Relaxed structures from a DFT study of gaseous YBr; name: yttrium monobromide

They can include metastable forms and fragments. An ion may have rearranged or come apart. Learned potentials proposed many of the starting structures.

The neutral form of YBr (1 Br and 1 Y atoms, singlet), relaxed in ωB97X-D3(BJ):
2
pbc="F F F"
Y 1.039 -0.268 -0.665
Br -1.039 0.268 0.665

The cation of YBr (1 Br and 1 Y atoms, charge +1, doublet), relaxed in ωB97X-D3(BJ):
2
pbc="F F F"
Y 1 -0.247 -0.658
Br -1 0.247 0.658

The anion of YBr (1 Br and 1 Y atoms, charge -1, doublet), relaxed in ωB97X-D3(BJ):
2
pbc="F F F"
Y 1.112 -0.255 -0.701
Br -1.112 0.255 0.701
